Relaxed structures: P3221 SiO2(10-10) on P21/m HfS3(001)

2 cells of SiO2(10-10) on 3 of HfS3(001), with [1-210] along [100]; the film is strained by +4.5% and +0.1% in the plane and −0.8% along its normal. The learned potential PET-MAD placed the film on the substrate, for up to three pairs of terminations. DFT then relaxed up to 6 Å on each side of the interface, with the rest of the substrate held and the rest of the film rigid, and the same atoms of each slab alone.

The interface (18 Hf, 60 O, 54 S and 30 Si atoms), relaxed in r2SCAN+rVV10:
162
Lattice="0 5.0957 0 -10.7726 0 0 0 0 60.48" pbc="T T F"
S -9.88 1.917 7.217
S -6.289 1.917 7.217
S -2.698 1.917 7.217
S -9.873 4.937 7.207
S -6.282 4.937 7.207
S -2.692 4.937 7.207
Hf -8.081 0.877 8.766
Hf -4.49 0.877 8.766
Hf -0.899 0.877 8.766
S -8.081 3.425 9.666
S -4.49 3.425 9.666
S -0.899 3.425 9.666
S -9.876 0.874 10.614
S -6.285 0.874 10.614
S -2.694 0.874 10.614
Hf -9.875 3.424 11.511
Hf -6.284 3.424 11.511
Hf -2.693 3.424 11.511
S -8.079 2.38 13.056
S -4.489 2.38 13.056
S -0.898 2.38 13.056
S -8.079 4.452 13.072
S -4.489 4.452 13.072
S -0.898 4.452 13.072
S -9.875 1.025 16.114
S -6.284 1.025 16.114
S -2.693 1.025 16.114
S -9.875 3.098 16.13
S -6.284 3.098 16.13
S -2.693 3.098 16.13
Hf -8.079 2.054 17.675
Hf -4.489 2.054 17.675
Hf -0.898 2.054 17.675
S -8.079 4.603 18.576
S -4.489 4.603 18.576
S -0.898 4.603 18.576
S -9.875 2.053 19.528
S -6.284 2.053 19.528
S -2.693 2.053 19.528
Hf -9.875 4.602 20.43
Hf -6.284 4.602 20.43
Hf -2.693 4.602 20.43
S -8.079 0.535 21.99
S -4.489 0.535 21.99
S -0.898 0.535 21.99
S -8.079 3.558 21.975
S -4.489 3.558 21.975
S -0.898 3.558 21.975
S -9.875 2.203 25.033
S -6.284 2.203 25.033
S -2.693 2.203 25.033
S -9.875 4.276 25.048
S -6.284 4.276 25.048
S -2.693 4.276 25.048
Hf -8.079 3.232 26.594
Hf -4.489 3.232 26.594
Hf -0.898 3.232 26.594
S -0.9 0.693 27.444
S -8.086 0.675 27.541
S -4.479 0.683 27.492
S -2.696 3.269 28.43
S -9.863 3.249 28.458
S -6.305 3.213 28.5
Hf -6.235 0.616 29.278
Hf -10.032 0.711 29.38
Hf -2.594 0.747 29.366
S -4.517 1.825 30.704
S -0.914 2.136 30.747
S -8.085 1.523 30.909
S -0.923 4.71 30.87
S -4.373 4.885 31.099
S -8.263 4.569 31.3
O -0.744 2.136 32.412
O -2.77 3.747 33.195
O -5.161 1.172 33.342
O -7.324 2.891 33.446
Si -8.228 4.213 33.531
Si -3.87 5.06 33.452
Si -1.888 2.454 33.578
O -2.732 1.085 33.771
Si -6.493 1.628 34.093
O -7.537 0.396 34.185
O -9.651 4.069 34.271
O -4.773 4.18 34.486
O -0.945 2.625 34.908
Si -10.432 3.375 35.544
O -6.159 2.188 35.579
Si -5.008 3.313 35.796
O -9.282 2.427 36.212
O -3.673 2.532 36.227
O -0.218 4.374 36.712
O -5.502 4.373 36.896
O -7.842 0.51 37.367
O -2.45 0.508 37.383
Si -8.527 1.97 37.581
Si -3.107 1.962 37.622
Si -6.754 4.514 37.887
Si -1.367 4.514 37.887
O -7.419 3.055 38.115
O -2.033 3.055 38.115
O -9.703 1.848 38.691
O -4.316 1.848 38.691
O -6.118 5.048 39.272
O -0.731 5.048 39.272
Si -10.323 0.901 39.841
Si -4.937 0.901 39.841
O -9.142 5.047 40.405
O -3.755 5.047 40.405
O -5.556 1.851 40.99
O -0.17 1.851 40.99
O -7.847 3.052 41.562
O -2.461 3.052 41.562
Si -8.509 4.513 41.791
Si -3.123 4.513 41.791
Si -6.754 1.967 42.073
Si -1.367 1.967 42.073
O -7.419 0.507 42.301
O -2.033 0.507 42.301
O -9.703 4.396 42.877
O -4.316 4.396 42.877
O -6.118 2.5 43.458
O -0.731 2.5 43.458
Si -10.323 3.449 44.027
Si -4.937 3.449 44.027
O -9.142 2.499 44.592
O -3.755 2.499 44.592
O -5.556 4.399 45.177
O -0.17 4.399 45.177
O -7.847 0.504 45.749
O -2.461 0.504 45.749
Si -8.509 1.965 45.977
Si -3.123 1.965 45.977
Si -6.754 4.514 46.26
Si -1.367 4.514 46.26
O -7.419 3.055 46.488
O -2.033 3.055 46.488
O -9.703 1.848 47.064
O -4.316 1.848 47.064
O -6.111 5.042 47.647
O -0.725 5.042 47.647
Si -10.306 0.883 48.207
Si -4.92 0.883 48.207
O -9.114 5.038 48.768
O -3.728 5.038 48.768
O -5.505 1.814 49.387
O -0.119 1.814 49.387
O -7.662 3.198 49.969
O -2.276 3.198 49.969
Si -8.457 4.586 50.171
Si -3.07 4.586 50.171
Si -6.676 2.028 50.485
Si -1.29 2.028 50.485
O -7.489 0.658 50.712
O -2.103 0.658 50.712
O -9.671 4.328 51.227
O -4.285 4.328 51.227
O -5.956 2.45 51.873
O -0.57 2.45 51.873
Si -9.934 3.108 52.258
Si -4.547 3.108 52.258
O -8.958 2.617 53.298
O -3.572 2.617 53.298

The strained slab of P3221 SiO2(10-10) alone (60 O and 30 Si atoms), relaxed in r2SCAN+rVV10:
90
Lattice="0 5.0957 0 -10.7726 0 0 0 0 34.56" pbc="T T F"
O -0.666 2.652 6.659
O -7.219 2.863 7.493
O -4.71 1.35 7.551
O -2.554 4.421 7.634
Si -1.5 3.085 7.852
Si -6.128 1.784 8.121
Si -3.318 0.587 8.241
O -6.872 0.401 8.52
O -2.474 1.89 8.579
Si -7.433 3.997 8.67
O -0.617 3.452 9.259
O -6.026 3.024 9.445
O -8.816 4.186 9.43
O -4.084 4.971 9.544
Si -10.187 3.625 10.254
Si -4.752 3.783 10.344
O -9.374 2.359 10.914
O -3.84 2.602 10.916
O -5.585 4.502 11.496
O -0.089 4.451 11.526
O -7.835 0.578 12.034
O -2.47 0.572 12.03
Si -8.565 2.009 12.262
Si -3.148 2.026 12.271
Si -6.774 4.566 12.558
Si -1.387 4.566 12.558
O -7.439 3.107 12.786
O -2.053 3.107 12.786
O -9.723 1.9 13.362
O -4.337 1.9 13.362
O -6.138 0.004 13.943
O -0.752 0.004 13.943
Si -10.344 0.954 14.512
Si -4.957 0.954 14.512
O -9.162 0.003 15.076
O -3.776 0.003 15.076
O -5.576 1.904 15.661
O -0.19 1.904 15.661
O -7.867 3.104 16.233
O -2.481 3.104 16.233
Si -8.53 4.565 16.462
Si -3.143 4.565 16.462
Si -6.774 2.019 16.744
Si -1.387 2.019 16.744
O -7.439 0.559 16.972
O -2.053 0.559 16.972
O -9.723 4.448 17.549
O -4.337 4.448 17.549
O -6.138 2.552 18.129
O -0.752 2.552 18.129
Si -10.344 3.501 18.698
Si -4.957 3.501 18.698
O -9.162 2.551 19.263
O -3.776 2.551 19.263
O -5.576 4.451 19.848
O -0.19 4.451 19.848
O -7.867 0.556 20.42
O -2.481 0.556 20.42
Si -8.53 2.017 20.648
Si -3.143 2.017 20.648
Si -6.774 4.566 20.931
Si -1.387 4.566 20.931
O -7.439 3.107 21.159
O -2.053 3.107 21.159
O -9.723 1.9 21.735
O -4.337 1.9 21.735
O -6.131 5.094 22.318
O -0.745 5.094 22.318
Si -10.326 0.936 22.878
Si -4.94 0.936 22.878
O -9.134 5.09 23.439
O -3.748 5.09 23.439
O -5.525 1.866 24.058
O -0.139 1.866 24.058
O -7.682 3.25 24.64
O -2.296 3.25 24.64
Si -8.477 4.638 24.842
Si -3.09 4.638 24.842
Si -6.696 2.08 25.156
Si -1.31 2.08 25.156
O -7.509 0.71 25.383
O -2.123 0.71 25.383
O -9.691 4.38 25.898
O -4.305 4.38 25.898
O -5.976 2.502 26.544
O -0.59 2.502 26.544
Si -9.954 3.16 26.929
Si -4.568 3.16 26.929
O -8.979 2.669 27.969
O -3.592 2.669 27.969

The interface (18 Hf, 60 O, 54 S and 30 Si atoms), relaxed in r2SCAN+rVV10:
162
Lattice="0 5.0957 0 -10.7726 0 0 0 0 60.48" pbc="T T F"
S -9.88 1.917 7.37
S -6.289 1.917 7.37
S -2.698 1.917 7.37
S -9.873 4.937 7.36
S -6.282 4.937 7.36
S -2.692 4.937 7.36
Hf -8.081 0.877 8.919
Hf -4.49 0.877 8.919
Hf -0.899 0.877 8.919
S -8.081 3.425 9.82
S -4.49 3.425 9.82
S -0.899 3.425 9.82
S -9.876 0.874 10.767
S -6.285 0.874 10.767
S -2.694 0.874 10.767
Hf -9.875 3.424 11.665
Hf -6.284 3.424 11.665
Hf -2.693 3.424 11.665
S -8.079 2.38 13.21
S -4.489 2.38 13.21
S -0.898 2.38 13.21
S -8.079 4.452 13.225
S -4.489 4.452 13.225
S -0.898 4.452 13.225
S -9.875 1.025 16.268
S -6.284 1.025 16.268
S -2.693 1.025 16.268
S -9.875 3.098 16.283
S -6.284 3.098 16.283
S -2.693 3.098 16.283
Hf -8.079 2.054 17.828
Hf -4.489 2.054 17.828
Hf -0.898 2.054 17.828
S -8.079 4.603 18.73
S -4.489 4.603 18.73
S -0.898 4.603 18.73
S -9.875 2.053 19.682
S -6.284 2.053 19.682
S -2.693 2.053 19.682
Hf -9.875 4.602 20.583
Hf -6.284 4.602 20.583
Hf -2.693 4.602 20.583
S -8.079 0.535 22.144
S -4.489 0.535 22.144
S -0.898 0.535 22.144
S -8.079 3.558 22.128
S -4.489 3.558 22.128
S -0.898 3.558 22.128
S -9.875 2.203 25.186
S -6.284 2.203 25.186
S -2.693 2.203 25.186
S -9.875 4.276 25.202
S -6.284 4.276 25.202
S -2.693 4.276 25.202
Hf -8.079 3.232 26.747
Hf -4.489 3.232 26.747
Hf -0.898 3.232 26.747
S -8.079 0.689 27.653
S -4.488 0.685 27.652
S -0.897 0.682 27.653
S -9.874 3.233 28.603
S -6.283 3.235 28.602
S -2.694 3.232 28.602
Hf -9.874 0.686 29.509
Hf -6.282 0.691 29.508
Hf -2.694 0.681 29.508
S -0.904 1.75 31.023
S -8.07 4.718 31.029
S -8.079 1.704 31.096
S -4.481 1.725 31.065
S -4.498 4.739 31.063
S -0.894 4.765 31.093
O -6.056 3.094 33.893
O -0.668 3.062 33.945
O -8.782 3.433 33.959
O -3.378 3.424 33.958
Si -7.44 2.975 34.744
Si -4.777 3.654 34.737
Si -2.06 2.959 34.779
Si -10.165 3.65 34.765
O -10.56 0.105 35.078
O -5.156 0.111 35.06
O -7.538 1.432 35.201
O -2.177 1.416 35.231
Si -6.534 0.384 35.916
Si -1.163 0.372 35.94
O -7.282 4.032 36.005
O -1.906 4.019 36.037
O -9.985 2.86 36.175
O -4.618 2.859 36.154
O -6.092 1.015 37.336
O -0.709 1.014 37.35
Si -10.3 2.119 37.57
Si -4.916 2.125 37.56
O -8.982 1.337 38.068
O -3.598 1.345 38.067
O -5.406 3.217 38.654
O -0.019 3.217 38.654
O -7.696 4.418 39.226
O -2.31 4.418 39.226
Si -8.358 0.783 39.454
Si -2.972 0.783 39.454
Si -6.603 3.332 39.737
Si -1.217 3.332 39.737
O -7.268 1.872 39.965
O -1.882 1.872 39.965
O -9.552 0.665 40.541
O -4.166 0.665 40.541
O -5.967 3.866 41.122
O -0.581 3.866 41.122
Si -10.173 4.815 41.691
Si -4.786 4.815 41.691
O -8.991 3.865 42.255
O -3.605 3.865 42.255
O -5.406 0.669 42.84
O -0.019 0.669 42.84
O -7.696 1.87 43.412
O -2.31 1.87 43.412
Si -8.358 3.331 43.641
Si -2.972 3.331 43.641
Si -6.603 0.784 43.923
Si -1.217 0.784 43.923
O -7.268 4.42 44.152
O -1.882 4.42 44.152
O -9.552 3.213 44.728
O -4.166 3.213 44.728
O -5.967 1.318 45.309
O -0.581 1.318 45.309
Si -10.173 2.267 45.878
Si -4.786 2.267 45.878
O -8.991 1.317 46.442
O -3.605 1.317 46.442
O -5.406 3.217 47.027
O -0.019 3.217 47.027
O -7.696 4.418 47.599
O -2.31 4.418 47.599
Si -8.358 0.783 47.828
Si -2.972 0.783 47.828
Si -6.598 3.33 48.111
Si -1.211 3.33 48.111
O -7.279 1.878 48.358
O -1.893 1.878 48.358
O -9.572 0.68 48.9
O -4.185 0.68 48.9
O -5.913 3.828 49.487
O -0.527 3.828 49.487
Si -10.153 4.81 50.059
Si -4.767 4.81 50.059
O -8.901 4.055 50.711
O -3.515 4.055 50.711
O -5.521 0.685 51.15
O -0.135 0.685 51.15
Si -6.798 0.946 52.029
Si -1.412 0.946 52.029
O -7.366 2.391 51.979
O -1.98 2.391 51.979
Si -8.548 3.56 52.268
Si -3.162 3.56 52.268
O -7.551 4.868 52.738
O -2.165 4.868 52.738
O -9.743 3.145 53.126
O -4.357 3.145 53.126

The strained slab of P3221 SiO2(10-10) alone (60 O and 30 Si atoms), relaxed in r2SCAN+rVV10:
90
Lattice="0 5.0957 0 -10.7726 0 0 0 0 33.6" pbc="T T F"
O -6.054 3.108 7.192
O -0.668 3.108 7.192
O -8.772 3.438 7.238
O -3.386 3.438 7.238
Si -7.438 2.988 8.042
Si -2.052 2.988 8.042
Si -10.161 3.663 8.036
Si -4.774 3.663 8.035
O -10.538 0.117 8.37
O -5.152 0.117 8.37
O -7.532 1.447 8.504
O -2.146 1.447 8.504
Si -6.533 0.394 9.218
Si -1.146 0.394 9.218
O -7.287 4.046 9.302
O -1.901 4.046 9.302
O -10.001 2.861 9.444
O -4.614 2.86 9.444
O -6.091 1.024 10.638
O -0.704 1.024 10.639
Si -10.297 2.132 10.852
Si -4.911 2.132 10.852
O -8.977 1.355 11.354
O -3.591 1.355 11.354
O -5.4 3.23 11.94
O -0.013 3.23 11.94
O -7.691 4.431 12.512
O -2.304 4.431 12.512
Si -8.353 0.796 12.741
Si -2.966 0.796 12.741
Si -6.597 3.345 13.023
Si -1.211 3.345 13.023
O -7.263 1.885 13.251
O -1.876 1.885 13.251
O -9.546 0.678 13.828
O -4.16 0.678 13.828
O -5.961 3.878 14.409
O -0.575 3.878 14.409
Si -10.167 4.828 14.977
Si -4.78 4.828 14.977
O -8.985 3.877 15.542
O -3.599 3.877 15.542
O -5.4 0.682 16.127
O -0.013 0.682 16.127
O -7.691 1.883 16.699
O -2.304 1.883 16.699
Si -8.353 3.343 16.927
Si -2.966 3.343 16.927
Si -6.597 0.797 17.21
Si -1.211 0.797 17.21
O -7.263 4.433 17.438
O -1.876 4.433 17.438
O -9.546 3.226 18.014
O -4.16 3.226 18.014
O -5.961 1.33 18.595
O -0.575 1.33 18.595
Si -10.167 2.28 19.164
Si -4.78 2.28 19.164
O -8.985 1.33 19.728
O -3.599 1.33 19.728
O -5.4 3.23 20.313
O -0.013 3.23 20.313
O -7.691 4.431 20.885
O -2.304 4.431 20.885
Si -8.353 0.796 21.114
Si -2.966 0.796 21.114
Si -6.592 3.343 21.398
Si -1.205 3.343 21.398
O -7.274 1.89 21.644
O -1.887 1.89 21.644
O -9.566 0.693 22.187
O -4.179 0.693 22.187
O -5.907 3.841 22.773
O -0.521 3.841 22.773
Si -10.148 4.822 23.346
Si -4.761 4.822 23.346
O -8.895 4.067 23.998
O -3.509 4.067 23.998
O -5.515 0.698 24.436
O -0.129 0.698 24.436
Si -6.793 0.959 25.315
Si -1.406 0.959 25.315
O -7.36 2.404 25.265
O -1.974 2.404 25.265
Si -8.543 3.573 25.555
Si -3.156 3.573 25.555
O -7.545 4.881 26.024
O -2.159 4.881 26.024
O -9.737 3.158 26.412
O -4.351 3.158 26.412
